Relaxed crystal structures

Sc4Sn3 (I-43d), relaxed in PBEsol:
{"group": "I-43d", "cell": {"a": 8.648}, "sites": [["Sc", "16c", 0.0736, 0.0736, 0.0736], ["Sn", "12a", 0.375, 0, 0.25]]}
